Relaxed surfaces of MnGeO3 (Pbca)

Miller indices refer to the conventional cell with roughly a = 5.5 Å, b = 19.3 Å, c = 9.2 Å. A slab's termination, or an adsorbate's site, needn't be the most stable one. Unless it was free, the lattice is the bulk crystal's, which may come from another functional.

A (001) slab with H added as an adsorbate (16 Ge, 1 H, 16 Mn and 48 O atoms, net moment 0.1 μB), relaxed in RPBE with the first 48 atoms held:
81
Lattice="5.623 0 0 0 19.765 0 0 0 23.9728" pbc="T T F"
O 0.683 3.69 5.878
O 2.129 13.572 5.877
O 3.626 1.178 6.101
O 4.809 11.06 6.101
Mn 2.059 2.338 6.233
Mn 0.753 12.221 6.233
Ge 4.453 0.445 7.448
Ge 0.588 4.57 7.39
Ge 3.982 10.327 7.449
Ge 2.224 14.452 7.39
O 0.592 6.337 7.507
O 2.22 16.219 7.507
O 3.883 8.558 7.575
O 4.552 18.44 7.575
O 0.617 1.008 7.665
Mn 2.224 7.463 7.698
O 2.195 10.891 7.665
Mn 0.588 17.345 7.698
O 2.156 3.833 8.048
O 0.656 13.715 8.047
O 4.966 3.918 8.554
O 3.469 13.801 8.554
O 3.451 1.001 8.917
O 4.984 10.883 8.918
Ge 1.686 0.558 9.114
Ge 1.126 10.441 9.115
Ge 3.365 4.496 9.192
O 3.246 6.276 9.216
Mn 5.036 7.425 9.245
O 1.19 8.647 9.226
Ge 5.071 14.378 9.192
O 5.189 16.158 9.216
Mn 3.399 17.307 9.244
O 1.623 18.529 9.225
O 1.097 1.419 10.524
O 1.715 11.302 10.524
Mn 4.951 2.37 10.556
Mn 3.484 12.253 10.557
O 3.365 3.653 10.741
O 0.554 6.23 10.732
O 5.07 13.535 10.741
O 2.259 16.112 10.732
Mn 2.14 7.513 10.916
O 3.908 8.463 10.949
Mn 0.673 17.395 10.916
O 4.527 18.346 10.949
Mn 2.225 2.458 12.228
Mn 0.587 12.34 12.229
O 3.963 1.236 12.235
O 0.44 3.593 12.283
Ge 0.548 5.384 12.28
O 4.441 11.129 12.268
O 2.384 13.492 12.299
Ge 2.274 15.262 12.273
Ge 3.825 19.211 12.311
Ge 4.504 9.316 12.364
O 0.653 8.875 12.55
O 2.06 18.708 12.583
O 2.146 5.961 12.922
O 0.667 15.878 12.922
O 4.958 6.034 13.429
O 3.437 15.891 13.556
Mn 5.018 2.423 13.778
O 3.437 8.889 13.831
Mn 3.397 12.241 13.788
O 4.797 18.746 13.845
O 1.712 11.209 13.909
O 1.011 1.271 14.015
O 3.379 3.536 13.969
Ge 1.632 9.426 14.032
Ge 5.058 15.161 14.015
Ge 1.003 19.265 14.038
Ge 3.386 5.307 14.086
O 5.027 13.419 14.091
Mn 3.422 17.547 15.035
Mn 4.848 7.549 15.239
O 0.79 8.709 15.383
O 1.634 18.267 15.379
O 3.482 6.182 15.602
O 5.091 16.211 15.569
H 0.291 16.769 15.591

A (001) slab (16 Ge, 16 Mn and 48 O atoms), relaxed in RPBE with the first 48 atoms held:
80
Lattice="5.623 0 0 0 19.765 0 0 0 23.9728" pbc="T T F"
O 0.683 3.69 5.878
O 2.129 13.572 5.877
O 3.626 1.178 6.101
O 4.809 11.06 6.101
Mn 2.059 2.338 6.233
Mn 0.753 12.221 6.233
Ge 4.453 0.445 7.448
Ge 0.588 4.57 7.39
Ge 3.982 10.327 7.449
Ge 2.224 14.452 7.39
O 0.592 6.337 7.507
O 2.22 16.219 7.507
O 3.883 8.558 7.575
O 4.552 18.44 7.575
O 0.617 1.008 7.665
Mn 2.224 7.463 7.698
O 2.195 10.891 7.665
Mn 0.588 17.345 7.698
O 2.156 3.833 8.048
O 0.656 13.715 8.047
O 4.966 3.918 8.554
O 3.469 13.801 8.554
O 3.451 1.001 8.917
O 4.984 10.883 8.918
Ge 1.686 0.558 9.114
Ge 1.126 10.441 9.115
Ge 3.365 4.496 9.192
O 3.246 6.276 9.216
Mn 5.036 7.425 9.245
O 1.19 8.647 9.226
Ge 5.071 14.378 9.192
O 5.189 16.158 9.216
Mn 3.399 17.307 9.244
O 1.623 18.529 9.225
O 1.097 1.419 10.524
O 1.715 11.302 10.524
Mn 4.951 2.37 10.556
Mn 3.484 12.253 10.557
O 3.365 3.653 10.741
O 0.554 6.23 10.732
O 5.07 13.535 10.741
O 2.259 16.112 10.732
Mn 2.14 7.513 10.916
O 3.908 8.463 10.949
Mn 0.673 17.395 10.916
O 4.527 18.346 10.949
Mn 2.225 2.458 12.228
Mn 0.587 12.34 12.229
O 4.002 1.236 12.247
O 4.433 11.118 12.247
O 0.435 3.608 12.259
Ge 0.554 5.387 12.281
O 2.376 13.491 12.26
Ge 2.257 15.271 12.282
Ge 4.498 9.323 12.359
Ge 3.938 19.207 12.358
O 0.64 8.882 12.556
O 2.172 18.765 12.555
O 2.157 5.965 12.914
O 0.655 15.848 12.914
O 4.968 6.052 13.424
O 3.465 15.934 13.427
Mn 5.036 2.42 13.774
O 3.428 8.873 13.808
Mn 3.399 12.303 13.774
O 5.007 18.756 13.808
O 1.072 1.326 13.899
O 1.74 11.209 13.9
O 3.404 3.548 13.962
Ge 1.642 9.439 14.026
O 5.031 13.43 13.963
Ge 1.171 19.322 14.025
Ge 3.401 5.315 14.081
Ge 5.035 15.197 14.081
Mn 4.874 7.544 15.239
Mn 3.565 17.428 15.24
O 0.814 8.705 15.372
O 1.999 18.588 15.371
O 3.495 6.194 15.593
O 4.942 16.077 15.593
